Relaxed surfaces of Hf8O15F2 (P-1)

Miller indices refer to the conventional cell with roughly a = 5.1 Å, b = 5.2 Å, c = 21.6 Å, alpha = 92.5°, beta = 92.6°, gamma = 89.8°. A slab's termination, or an adsorbate's site, needn't be the most stable one. Unless it was free, the lattice is the bulk crystal's, which may come from another functional.

A (100) slab (12 F, 48 Hf and 90 O atoms), relaxed in r2SCAN:
150
Lattice="5.2091 0 0 -1.072 21.6369 0 0 0 30.916" pbc="T T F"
O 1.44 7.408 7.402
O 1.14 4.611 7.678
O 1.062 1.843 7.957
O 0.333 20.747 8.256
F 2.325 12.487 8.415
Hf 0.286 8.453 8.529
Hf 2.174 5.951 8.637
O -0.209 18.049 8.56
F 3.862 9.72 8.757
O 0.468 15.368 8.845
Hf 0.219 3.341 8.897
Hf 2.122 0.705 9.16
O 3.91 7.26 9.205
O 1.299 9.931 9.342
O -0.302 12.648 9.26
Hf -0.842 19.704 9.426
O 3.749 4.681 9.463
O 3.763 2.075 9.74
Hf 1.047 17.059 9.695
O 1.293 7.379 9.948
Hf 4.368 14.409 9.935
Hf 1.364 11.942 9.98
O 2.746 21.094 10.023
O 1.12 4.833 10.183
O 2.646 18.477 10.305
O 1.217 2.25 10.441
Hf 2.817 8.986 10.503
O 2.78 15.868 10.586
O 0.058 21.296 10.704
Hf 4.843 6.202 10.87
O 2.667 13.311 10.968
O 0.138 18.699 10.976
Hf 2.713 3.602 11.091
O 2.959 10.797 11.17
O 0.075 16.102 11.244
Hf 4.826 0.996 11.342
O 0.151 13.546 11.543
O 4.358 8.163 11.576
Hf 1.658 20.023 11.604
F 0.267 11.013 11.722
O 3.266 5.499 11.892
Hf 3.757 17.41 11.859
O 4.268 2.888 12.154
F 1.759 8.635 12.242
Hf 1.683 14.815 12.166
Hf 3.904 12.219 12.347
O 3.287 0.274 12.429
O 0.645 6.307 12.619
O 3.189 19.3 12.701
O 1.666 3.723 12.848
O 2.226 16.706 12.984
O 0.672 1.121 13.108
O 3.255 14.111 13.259
Hf 0.092 8.208 13.446
O 0.594 20.149 13.38
F 2.231 11.764 13.554
Hf 2.247 5.594 13.705
O -0.399 17.537 13.654
Hf 0.087 2.996 13.951
F 3.748 9.486 13.984
O 0.64 14.914 13.966
Hf 2.237 0.386 14.208
O -0.371 12.259 14.198
O 3.746 7.026 14.358
Hf 4.232 19.414 14.469
O 3.803 4.375 14.642
O 1.058 9.602 14.612
Hf 1.173 16.81 14.737
O 3.722 1.76 14.92
O 1.244 7.108 14.917
Hf 4.241 14.18 14.999
O 1.092 4.524 15.175
O 2.743 20.787 15.197
Hf 1.202 11.522 15.313
O 1.209 1.922 15.447
O 2.651 18.183 15.469
Hf 2.657 8.583 15.603
O 2.767 15.581 15.741
O 0.044 20.955 15.719
Hf 4.827 5.924 15.917
O 2.615 12.997 15.999
O 0.137 18.345 15.996
Hf 2.687 3.295 16.179
O 2.801 10.503 16.304
O 0.056 15.73 16.274
Hf 4.837 0.69 16.447
O 0.114 13.079 16.558
O 4.23 7.846 16.718
Hf 1.622 19.719 16.708
F 0.111 10.619 16.932
O 3.22 5.191 16.95
Hf 3.772 17.109 16.965
Hf 1.613 14.511 17.211
O 4.258 2.568 17.262
F 1.628 8.341 17.362
Hf 3.768 11.897 17.47
O 2.194 21.593 17.536
O 0.604 5.994 17.657
O 3.188 18.983 17.808
O 1.634 3.399 17.932
O 2.194 16.382 18.068
O 0.671 0.804 18.215
O 3.214 13.798 18.297
O 0.572 19.831 18.487
Hf -0.045 7.885 18.569
F 2.1 11.47 18.674
Hf 2.176 5.29 18.75
O -0.409 17.217 18.762
O 0.594 14.606 19.024
Hf 0.103 2.695 19.057
F 3.593 9.092 19.194
Hf 2.202 0.082 19.312
O -0.498 11.942 19.34
O 3.708 6.559 19.373
Hf 4.242 19.109 19.574
O 3.785 4.003 19.672
O 0.9 9.307 19.746
Hf 1.146 16.503 19.825
O 3.721 1.406 19.94
O 1.193 6.794 19.948
Hf 4.226 13.902 20.046
O 2.729 20.446 20.212
O 1.079 4.237 20.33
Hf 1.042 11.119 20.413
O 2.642 17.855 20.475
O 1.214 1.628 20.611
O 2.739 15.271 20.733
Hf 2.496 8.163 20.936
O 0.041 20.648 20.893
Hf 4.701 5.696 20.981
O 2.566 12.726 20.968
Hf 2.812 3.046 21.221
O 0.096 18.03 21.176
Hf 4.702 0.401 21.49
O 0.11 15.424 21.453
O 2.56 10.173 21.574
O 4.162 7.457 21.656
O -0.05 12.845 21.711
Hf 1.737 19.4 21.756
Hf 3.641 16.764 22.019
O 3.392 4.737 22.071
F -0.003 10.385 22.159
Hf 1.686 14.154 22.278
O 4.068 2.056 22.356
Hf 3.574 11.652 22.387
F 1.534 7.618 22.501
O 2.454 20.995 22.66
O 2.797 18.262 22.959
O 2.719 15.494 23.238
O 2.419 12.697 23.514
